Relaxed structures: Pnma Ni2Si(101) on P63/mmc PtSn(10-10)

3 cells of Ni2Si(101) on 4 of PtSn(10-10), with [10-1] along [1-210]; the film is strained by −1.5% and −3.4% in the plane and +3.3% along its normal. The learned potential PET-MAD placed the film on the substrate, for up to three pairs of terminations. DFT then relaxed up to 6 Å on each side of the interface, with the rest of the substrate held and the rest of the film rigid, and the same atoms of each slab alone.

The strained slab of Pnma Ni2Si(101) alone (72 Ni and 36 Si atoms), relaxed in r2SCAN+rVV10:
108
Lattice="8.2561 0 0 0 10.9326 0 0 0 24" pbc="T T F"
Ni 8.137 3.11 6.457
Ni 8.136 6.755 6.458
Ni 8.137 10.399 6.458
Si 4.383 1.289 6.637
Si 4.388 4.933 6.639
Si 4.389 8.577 6.639
Ni 1.417 1.288 6.826
Ni 3.163 3.112 6.838
Ni 1.415 4.933 6.827
Ni 3.164 6.755 6.839
Ni 1.414 8.576 6.827
Ni 3.164 10.397 6.838
Si 7.207 1.289 7.246
Ni 5.628 3.109 7.158
Si 7.201 4.932 7.239
Ni 5.629 6.754 7.158
Si 7.199 8.578 7.237
Ni 5.628 10.402 7.158
Si 1.356 3.111 8.209
Si 1.356 6.755 8.209
Si 1.356 10.399 8.209
Ni 3.051 1.289 8.617
Ni 3.051 4.933 8.617
Ni 3.051 8.577 8.617
Ni 5.595 1.289 8.91
Ni 7.388 3.111 8.918
Ni 5.595 4.933 8.91
Ni 7.389 6.755 8.918
Ni 5.595 8.577 8.91
Ni 7.389 10.398 8.918
Si 4.282 3.111 9.144
Si 4.282 6.755 9.144
Si 4.282 10.399 9.144
Ni 0.765 1.288 9.519
Ni 0.766 4.933 9.521
Ni 0.766 8.577 9.521
Ni 2.341 3.111 10.361
Ni 2.341 6.755 10.362
Ni 2.341 10.4 10.362
Si 7.072 1.288 10.627
Si 7.072 4.932 10.627
Si 7.072 8.576 10.627
Ni 3.958 1.292 10.941
Ni 5.761 3.111 10.873
Ni 3.959 4.936 10.941
Ni 5.762 6.755 10.873
Ni 3.959 8.58 10.941
Ni 5.762 10.399 10.873
Ni 0.015 3.108 11.332
Ni 0.015 6.752 11.331
Ni 0.015 10.397 11.332
Si 1.723 1.288 11.601
Si 1.724 4.932 11.602
Si 1.725 8.576 11.602
Si 4.081 3.117 12.395
Si 4.081 6.761 12.395
Si 4.081 10.405 12.395
Ni 5.75 1.288 12.646
Ni 5.75 4.932 12.646
Ni 5.75 8.576 12.646
Ni 1.811 3.108 13.039
Ni 1.811 6.752 13.039
Ni 1.811 10.396 13.039
Ni 0.024 1.282 13.101
Ni 0.024 4.927 13.101
Ni 0.024 8.571 13.101
Si 6.962 3.108 13.293
Si 6.962 6.752 13.293
Si 6.962 10.396 13.293
Ni 3.434 1.291 13.617
Ni 3.434 4.935 13.617
Ni 3.434 8.579 13.617
Ni 5.045 3.112 14.466
Ni 5.045 6.756 14.466
Ni 5.045 10.401 14.466
Si 1.49 1.29 14.877
Si 1.49 4.935 14.877
Si 1.49 8.579 14.877
Ni 6.657 1.29 15.025
Ni 0.178 3.113 15.026
Ni 6.657 4.934 15.025
Ni 0.178 6.757 15.026
Ni 6.657 8.578 15.025
Ni 0.178 10.401 15.026
Ni 2.755 3.113 15.31
Ni 2.755 6.757 15.31
Ni 2.755 10.401 15.31
Si 4.416 1.291 15.754
Si 4.416 4.935 15.754
Si 4.416 8.579 15.754
Si 6.822 3.113 16.68
Si 6.822 6.757 16.68
Si 6.822 10.401 16.68
Ni 0.106 1.29 16.833
Ni 0.106 4.934 16.833
Ni 0.106 8.579 16.833
Ni 2.597 1.291 17.089
Ni 4.342 3.113 17.14
Ni 2.597 4.935 17.089
Ni 4.342 6.757 17.14
Ni 2.597 8.579 17.089
Ni 4.342 10.401 17.14
Si 1.375 3.113 17.296
Si 1.375 6.757 17.296
Si 1.375 10.401 17.296
Ni 5.885 1.291 17.493
Ni 5.885 4.935 17.493
Ni 5.885 8.579 17.493

The interface (72 Ni, 32 Pt, 36 Si and 32 Sn atoms), relaxed in r2SCAN+rVV10:
172
Lattice="8.2561 0 0 0 10.9326 0 0 0 40.32" pbc="T T F"
Sn 4.127 1.37 7.399
Sn 8.255 1.37 7.399
Sn 4.127 6.836 7.399
Sn 8.255 6.836 7.399
Pt 2.061 2.757 8.455
Pt 6.189 2.757 8.455
Pt 2.06 5.452 8.458
Pt 6.188 5.452 8.458
Pt 2.061 8.223 8.455
Pt 6.189 8.223 8.455
Pt 2.06 10.918 8.458
Pt 6.188 10.918 8.458
Sn 4.127 4.101 9.592
Sn 8.255 4.101 9.592
Sn 4.127 9.567 9.592
Sn 8.255 9.567 9.592
Sn 2.066 1.369 10.79
Sn 6.194 1.369 10.79
Sn 2.066 6.836 10.79
Sn 6.194 6.836 10.79
Pt 4.126 -0.001 11.969
Pt 8.254 -0.001 11.969
Pt -0.001 2.734 11.971
Pt 4.127 2.734 11.971
Pt 4.126 5.465 11.969
Pt 8.254 5.465 11.969
Pt -0.001 8.2 11.971
Pt 4.127 8.2 11.971
Sn 2.064 4.1 13.145
Sn 6.192 4.1 13.145
Sn 2.064 9.566 13.145
Sn 6.192 9.566 13.145
Sn 0 1.367 14.337
Sn 4.128 1.367 14.337
Sn 0 6.833 14.337
Sn 4.128 6.833 14.337
Pt 2.039 2.74 15.543
Pt 6.205 2.745 15.495
Pt 2.019 5.476 15.517
Pt 6.251 5.486 15.529
Pt 2.02 8.189 15.517
Pt 6.251 8.178 15.53
Pt 2.038 10.925 15.541
Pt 6.206 10.919 15.494
Sn 4.147 4.33 16.587
Sn 4.147 9.334 16.588
Sn 8.227 4.134 16.83
Sn 8.227 9.528 16.829
Sn 6.24 1.364 17.806
Sn 1.714 1.364 17.868
Sn 2.107 6.831 17.97
Sn 6.273 6.83 17.993
Pt 3.964 0.052 18.532
Pt 3.963 2.676 18.527
Pt 4.218 5.486 19.175
Pt 4.219 8.174 19.176
Pt 8.052 2.738 19.325
Pt 0.036 5.474 19.281
Pt 0.035 8.185 19.281
Pt 8.052 10.922 19.323
Sn 2.163 3.983 19.859
Sn 2.163 9.675 19.858
Sn 5.605 3.354 20.389
Sn 5.608 10.3 20.389
Si 7.689 1.36 21.392
Si 7.509 5.134 21.517
Ni 3.53 6.826 21.54
Si 7.509 8.518 21.519
Ni 0.912 6.826 21.636
Ni 0.948 3.197 21.854
Ni 0.948 10.455 21.854
Ni 3.494 3.19 22.098
Ni 3.494 10.462 22.097
Ni 5.428 1.36 22.162
Ni 5.3 5.045 22.193
Ni 5.3 8.607 22.192
Si 2.21 1.36 22.34
Si 2.289 5.104 22.394
Si 2.29 8.547 22.392
Ni 7 3.202 22.758
Ni 7 10.45 22.758
Ni 6.928 6.825 22.876
Ni 0.276 1.359 23.599
Ni 0.309 5.022 23.609
Si 4.78 6.826 23.57
Ni 0.309 8.629 23.609
Si 5.016 3.174 23.782
Si 5.015 10.478 23.782
Ni 3.695 1.359 24.047
Ni 1.973 6.826 24.004
Ni 3.703 4.944 24.13
Ni 3.702 8.707 24.13
Ni 1.885 3.175 24.159
Ni 1.885 10.475 24.159
Ni 6.214 1.359 24.597
Ni 6.188 5.042 24.593
Ni 6.188 8.609 24.593
Si 7.911 3.191 24.847
Si 7.911 10.46 24.847
Si 7.964 6.826 24.886
Si 2.024 1.359 25.603
Si 2.009 5.023 25.601
Si 2.009 8.627 25.601
Ni 3.709 3.148 25.849
Ni 3.713 6.826 25.79
Ni 3.709 10.503 25.848
Ni 8.048 1.359 26.294
Ni 6.222 3.191 26.342
Ni 8.048 5.001 26.292
Ni 8.048 8.65 26.292
Ni 6.222 10.461 26.342
Ni 6.234 6.826 26.367
Si 4.901 1.359 26.548
Si 4.88 5.01 26.526
Si 4.88 8.642 26.526
Ni 1.402 3.185 26.857
Ni 1.401 6.825 26.874
Ni 1.402 10.464 26.857
Ni 2.952 1.357 27.734
Ni 2.952 5.001 27.734
Ni 2.952 8.645 27.734
Si 7.7 3.183 28.059
Si 7.7 6.828 28.059
Si 7.7 10.472 28.059
Ni 6.385 1.361 28.246
Ni 4.569 3.183 28.242
Ni 6.385 5.005 28.246
Ni 4.569 6.827 28.242
Ni 6.385 8.649 28.246
Ni 4.569 10.471 28.242
Ni 0.632 1.361 28.699
Ni 0.632 5.005 28.699
Ni 0.632 8.649 28.699
Si 2.338 3.18 28.986
Si 2.338 6.825 28.986
Si 2.338 10.469 28.986
Si 4.619 1.361 29.68
Si 4.619 5.005 29.68
Si 4.619 8.649 29.68
Ni 6.335 3.184 29.981
Ni 6.335 6.828 29.981
Ni 6.335 10.473 29.981
Ni 2.381 1.359 30.423
Ni 2.381 5.003 30.423
Ni 2.381 8.647 30.423
Ni 0.647 3.184 30.491
Ni 0.647 6.828 30.491
Ni 0.647 10.472 30.491
Si 7.589 1.362 30.776
Si 7.589 5.006 30.776
Si 7.589 8.65 30.776
Ni 3.966 3.182 30.893
Ni 3.966 6.826 30.893
Ni 3.966 10.47 30.893
Ni 5.596 1.36 31.764
Ni 5.596 5.005 31.764
Ni 5.596 8.649 31.764
Ni 7.234 3.181 32.317
Ni 7.234 6.825 32.317
Ni 7.234 10.47 32.317
Ni 0.841 1.361 32.409
Si 2.095 3.184 32.367
Ni 0.841 5.006 32.409
Si 2.095 6.828 32.367
Ni 0.841 8.65 32.409
Si 2.095 10.472 32.367
Ni 3.418 1.361 32.709
Ni 3.418 5.005 32.709
Ni 3.418 8.649 32.709
Si 4.997 3.183 32.972
Si 4.997 6.827 32.972
Si 4.997 10.472 32.972

The strained slab of Pnma Ni2Si(101) alone (72 Ni and 36 Si atoms), relaxed in r2SCAN+rVV10:
108
Lattice="8.2561 0 0 0 10.9326 0 0 0 25.6" pbc="T T F"
Si 7.496 1.358 7.116
Si 7.496 5.002 7.116
Si 7.497 8.646 7.116
Ni 0.808 3.179 7.318
Ni 0.808 6.824 7.318
Ni 0.808 10.469 7.318
Si 2.123 1.358 7.561
Ni 3.362 3.18 7.602
Si 2.123 5.002 7.559
Ni 3.361 6.824 7.601
Si 2.122 8.646 7.559
Ni 3.361 10.468 7.602
Ni 5.298 1.358 7.723
Ni 5.298 5.002 7.723
Ni 5.298 8.646 7.722
Ni 6.92 3.18 8.336
Ni 6.92 6.824 8.337
Ni 6.92 10.468 8.336
Ni 0.283 1.358 9.175
Si 4.883 3.18 9.192
Ni 0.283 5.002 9.175
Si 4.883 6.824 9.191
Ni 0.284 8.646 9.176
Si 4.883 10.468 9.192
Ni 3.533 1.358 9.455
Ni 3.532 5.002 9.454
Ni 3.532 8.646 9.453
Ni 1.833 3.179 9.648
Ni 1.833 6.824 9.648
Ni 1.833 10.469 9.648
Ni 6.125 1.358 10.121
Ni 6.125 5.002 10.121
Ni 6.125 8.646 10.121
Si 7.873 3.18 10.387
Si 7.873 6.824 10.387
Si 7.873 10.468 10.387
Si 1.999 1.357 11.104
Si 1.999 5.002 11.104
Si 1.999 8.646 11.104
Ni 3.716 3.18 11.271
Ni 3.716 6.824 11.27
Ni 3.716 10.468 11.271
Ni 8.023 1.358 11.819
Ni 8.023 5.002 11.819
Ni 8.023 8.646 11.819
Ni 6.19 3.18 11.87
Ni 6.191 6.824 11.87
Ni 6.19 10.469 11.87
Si 4.848 1.358 12.061
Si 4.848 5.003 12.061
Si 4.848 8.646 12.061
Ni 1.389 3.179 12.366
Ni 1.389 6.823 12.366
Ni 1.389 10.467 12.366
Ni 2.917 1.355 13.242
Ni 2.917 4.999 13.242
Ni 2.917 8.643 13.242
Si 7.666 3.182 13.568
Si 7.666 6.826 13.568
Si 7.666 10.47 13.568
Ni 6.35 1.36 13.754
Ni 4.534 3.181 13.75
Ni 6.35 5.004 13.754
Ni 4.534 6.825 13.75
Ni 6.35 8.648 13.754
Ni 4.534 10.47 13.75
Ni 0.597 1.359 14.207
Ni 0.597 5.003 14.207
Ni 0.597 8.648 14.207
Si 2.304 3.179 14.494
Si 2.304 6.823 14.494
Si 2.304 10.467 14.494
Si 4.584 1.36 15.189
Si 4.584 5.004 15.189
Si 4.584 8.648 15.189
Ni 6.3 3.183 15.49
Ni 6.3 6.827 15.49
Ni 6.3 10.471 15.49
Ni 2.346 1.358 15.931
Ni 2.346 5.002 15.931
Ni 2.346 8.646 15.931
Ni 0.613 3.183 16
Ni 0.613 6.827 16
Ni 0.613 10.471 16
Si 7.555 1.361 16.284
Si 7.555 5.005 16.284
Si 7.555 8.649 16.284
Ni 3.932 3.18 16.401
Ni 3.932 6.824 16.401
Ni 3.932 10.469 16.401
Ni 5.561 1.359 17.273
Ni 5.561 5.003 17.273
Ni 5.561 8.647 17.273
Ni 7.199 3.18 17.826
Ni 7.199 6.824 17.826
Ni 7.199 10.468 17.826
Ni 0.806 1.36 17.918
Si 2.06 3.182 17.876
Ni 0.806 5.004 17.918
Si 2.06 6.827 17.876
Ni 0.806 8.648 17.918
Si 2.06 10.471 17.876
Ni 3.384 1.359 18.217
Ni 3.384 5.004 18.217
Ni 3.384 8.648 18.217
Si 4.962 3.182 18.481
Si 4.962 6.826 18.481
Si 4.962 10.47 18.481

The interface (72 Ni, 32 Pt, 36 Si and 32 Sn atoms), relaxed in r2SCAN+rVV10:
172
Lattice="8.2561 0 0 0 10.9326 0 0 0 40.32" pbc="T T F"
Sn 4.127 1.37 7.234
Sn 8.255 1.37 7.234
Sn 4.127 6.836 7.234
Sn 8.255 6.836 7.234
Pt 2.061 2.757 8.29
Pt 6.189 2.757 8.29
Pt 2.06 5.452 8.294
Pt 6.188 5.452 8.294
Pt 2.061 8.223 8.29
Pt 6.189 8.223 8.29
Pt 2.06 10.918 8.294
Pt 6.188 10.918 8.294
Sn 4.127 4.101 9.427
Sn 8.255 4.101 9.427
Sn 4.127 9.567 9.427
Sn 8.255 9.567 9.427
Sn 2.066 1.369 10.626
Sn 6.194 1.369 10.626
Sn 2.066 6.836 10.626
Sn 6.194 6.836 10.626
Pt 4.126 -0.001 11.805
Pt 8.254 -0.001 11.805
Pt -0.001 2.734 11.807
Pt 4.127 2.734 11.807
Pt 4.126 5.465 11.805
Pt 8.254 5.465 11.805
Pt -0.001 8.2 11.807
Pt 4.127 8.2 11.807
Sn 2.064 4.1 12.98
Sn 6.192 4.1 12.98
Sn 2.064 9.566 12.98
Sn 6.192 9.566 12.98
Sn 0 1.367 14.172
Sn 4.128 1.367 14.172
Sn 0 6.833 14.172
Sn 4.128 6.833 14.172
Pt 2.045 5.466 15.344
Pt 2.047 8.199 15.344
Pt 2.025 0.006 15.367
Pt 6.227 0.001 15.36
Pt 2.024 2.728 15.369
Pt 6.228 2.732 15.362
Pt 6.212 5.463 15.359
Pt 6.21 8.202 15.358
Sn 4.119 4.083 16.441
Sn 4.118 9.584 16.445
Sn 0.012 9.569 16.639
Sn 0.012 4.097 16.651
Sn 6.289 1.367 17.74
Sn 1.972 6.831 17.709
Sn 6.237 6.832 17.728
Sn 1.94 1.37 17.76
Pt 4.113 2.675 18.744
Pt 4.055 5.501 18.716
Pt 4.055 8.163 18.72
Pt 4.106 0.059 18.751
Pt 0.042 5.488 19.087
Pt 0.035 8.177 19.069
Pt 0.001 0.007 19.18
Pt -0.001 2.719 19.204
Sn 6.049 4.184 19.648
Sn 6.046 9.487 19.643
Sn 2.244 4.069 19.972
Sn 2.238 9.589 19.97
Si 7.862 1.344 21.238
Ni 4.753 1.342 21.416
Si 8.012 4.986 21.533
Ni 6.637 6.803 21.541
Si 8.004 8.63 21.522
Ni 4.672 4.965 21.658
Ni 4.678 8.654 21.651
Ni 6.681 3.159 21.774
Ni 6.683 10.463 21.784
Ni 0.936 3.059 21.997
Ni 0.933 10.559 22
Ni 0.899 6.811 22.092
Si 2.629 1.342 22.251
Si 2.543 5.02 22.418
Si 2.544 8.602 22.408
Si 4.747 3.08 22.978
Si 4.815 6.811 22.976
Si 4.744 10.538 22.977
Ni 6.436 1.345 23.382
Ni 6.492 5.027 23.366
Ni 6.493 8.589 23.362
Ni 0.771 1.344 23.779
Ni 2.58 3.139 23.82
Ni 0.742 4.953 23.792
Ni 0.743 8.667 23.788
Ni 2.579 10.479 23.82
Ni 2.584 6.812 23.855
Si 7.685 3.146 23.998
Si 7.717 6.81 24.023
Si 7.685 10.473 24
Ni 4.2 4.964 24.256
Ni 4.201 8.656 24.255
Ni 4.171 1.343 24.382
Ni 5.725 6.809 25.14
Ni 5.732 10.456 25.148
Ni 5.732 3.162 25.152
Si 2.22 1.345 25.519
Si 2.264 4.989 25.504
Si 2.264 8.635 25.502
Ni 0.911 3.181 25.726
Ni 0.911 10.448 25.726
Ni 7.358 1.343 25.762
Ni 7.34 4.991 25.773
Ni 0.925 6.815 25.752
Ni 7.34 8.63 25.772
Ni 3.438 3.164 26.191
Ni 3.44 6.809 26.196
Ni 3.438 10.454 26.191
Si 5.111 4.986 26.41
Si 5.111 8.63 26.41
Si 5.155 1.34 26.455
Si 7.47 3.166 27.23
Si 7.47 6.81 27.23
Si 7.47 10.454 27.23
Ni 0.906 1.359 27.493
Ni 0.906 5.003 27.493
Ni 0.906 8.648 27.493
Ni 3.439 1.339 27.945
Ni 5.219 3.159 27.901
Ni 3.439 4.983 27.945
Ni 5.219 6.803 27.901
Ni 3.439 8.627 27.945
Ni 5.219 10.448 27.901
Si 2.116 3.17 28.125
Si 2.116 6.814 28.125
Si 2.116 10.458 28.125
Ni 6.846 1.342 28.494
Ni 6.846 4.986 28.494
Ni 6.846 8.63 28.494
Ni 0.174 3.169 29.317
Ni 0.174 6.813 29.317
Ni 0.174 10.457 29.317
Si 4.894 1.345 29.726
Si 4.894 4.989 29.726
Si 4.894 8.634 29.726
Ni 1.797 1.346 29.819
Ni 1.797 4.99 29.819
Ni 1.797 8.635 29.819
Ni 3.571 3.168 29.896
Ni 3.571 6.812 29.896
Ni 3.571 10.456 29.896
Ni 6.142 3.167 30.215
Ni 6.142 6.811 30.215
Ni 6.142 10.456 30.215
Si 7.841 1.346 30.661
Si 7.841 4.99 30.661
Si 7.841 8.634 30.661
Si 1.684 3.169 31.255
Si 1.684 6.814 31.255
Si 1.684 10.458 31.255
Ni 3.499 1.346 31.678
Ni 3.499 4.99 31.678
Ni 3.499 8.634 31.678
Ni 6.006 1.346 31.952
Ni 6.006 4.99 31.952
Ni 6.006 8.634 31.952
Ni 7.744 3.168 32.068
Ni 7.744 6.812 32.068
Ni 7.744 10.457 32.068
Si 4.796 3.168 32.252
Si 4.796 6.812 32.252
Si 4.796 10.457 32.252
Ni 1.128 1.346 32.461
Ni 1.128 4.99 32.461
Ni 1.128 8.635 32.461
Ni 2.729 3.169 33.15
Ni 2.729 6.813 33.15
Ni 2.729 10.458 33.15

The strained slab of Pnma Ni2Si(101) alone (72 Ni and 36 Si atoms), relaxed in r2SCAN+rVV10:
108
Lattice="8.2561 0 0 0 10.9326 0 0 0 25.6" pbc="T T F"
Si 7.835 1.344 6.97
Si 7.834 4.988 6.969
Si 7.833 8.632 6.969
Ni 4.642 1.344 7.171
Ni 6.579 3.166 7.159
Ni 4.643 4.988 7.171
Ni 6.578 6.81 7.159
Ni 4.644 8.633 7.171
Ni 6.579 10.455 7.159
Ni 0.832 3.167 7.473
Ni 0.831 6.81 7.473
Ni 0.832 10.453 7.472
Si 2.457 1.345 7.642
Si 2.457 4.989 7.643
Si 2.458 8.633 7.643
Si 4.705 3.166 8.476
Si 4.703 6.811 8.475
Si 4.704 10.455 8.476
Ni 6.401 1.344 8.878
Ni 6.401 4.988 8.878
Ni 6.401 8.633 8.878
Ni 0.709 1.344 9.21
Ni 2.509 3.166 9.229
Ni 0.709 4.989 9.211
Ni 2.509 6.811 9.229
Ni 0.709 8.633 9.21
Ni 2.509 10.455 9.229
Si 7.64 3.167 9.41
Si 7.64 6.811 9.41
Si 7.64 10.455 9.41
Ni 4.117 1.344 9.814
Ni 4.117 4.988 9.813
Ni 4.117 8.633 9.813
Ni 5.691 3.166 10.628
Ni 5.691 6.81 10.627
Ni 5.691 10.454 10.628
Si 2.171 1.347 10.941
Si 2.171 4.991 10.941
Si 2.171 8.635 10.941
Ni 7.31 1.345 11.213
Ni 0.846 3.171 11.166
Ni 7.309 4.989 11.213
Ni 0.846 6.816 11.166
Ni 7.309 8.633 11.213
Ni 0.846 10.46 11.166
Ni 3.373 3.166 11.624
Ni 3.373 6.81 11.624
Ni 3.373 10.455 11.624
Si 5.089 1.342 11.895
Si 5.088 4.987 11.895
Si 5.089 8.63 11.895
Si 7.402 3.167 12.671
Si 7.402 6.811 12.671
Si 7.402 10.455 12.671
Ni 0.838 1.361 12.935
Ni 0.838 5.005 12.935
Ni 0.838 8.649 12.935
Ni 5.151 3.161 13.342
Ni 5.151 6.805 13.342
Ni 5.151 10.449 13.342
Ni 3.371 1.34 13.387
Ni 3.371 4.984 13.387
Ni 3.371 8.628 13.387
Si 2.048 3.171 13.566
Si 2.048 6.815 13.566
Si 2.048 10.46 13.566
Ni 6.778 1.343 13.936
Ni 6.778 4.987 13.936
Ni 6.778 8.632 13.936
Ni 0.105 3.17 14.758
Ni 0.105 6.814 14.758
Ni 0.105 10.458 14.758
Si 4.826 1.347 15.167
Si 4.826 4.991 15.167
Si 4.826 8.635 15.167
Ni 1.729 1.348 15.261
Ni 3.503 3.169 15.338
Ni 1.729 4.992 15.261
Ni 3.503 6.813 15.338
Ni 1.729 8.636 15.261
Ni 3.503 10.458 15.338
Ni 6.073 3.169 15.657
Ni 6.073 6.813 15.657
Ni 6.073 10.457 15.657
Si 7.773 1.347 16.103
Si 7.773 4.991 16.103
Si 7.773 8.636 16.103
Si 1.616 3.171 16.696
Si 1.616 6.815 16.696
Si 1.616 10.459 16.696
Ni 3.431 1.347 17.12
Ni 3.431 4.991 17.12
Ni 3.431 8.636 17.12
Ni 5.938 1.347 17.394
Ni 5.938 4.991 17.394
Ni 5.938 8.635 17.394
Ni 7.676 3.169 17.51
Ni 7.676 6.814 17.51
Ni 7.676 10.458 17.51
Si 4.728 3.169 17.694
Si 4.728 6.814 17.694
Si 4.728 10.458 17.694
Ni 1.06 1.348 17.902
Ni 1.06 4.992 17.902
Ni 1.06 8.636 17.902
Ni 2.661 3.171 18.592
Ni 2.661 6.815 18.592
Ni 2.661 10.459 18.592
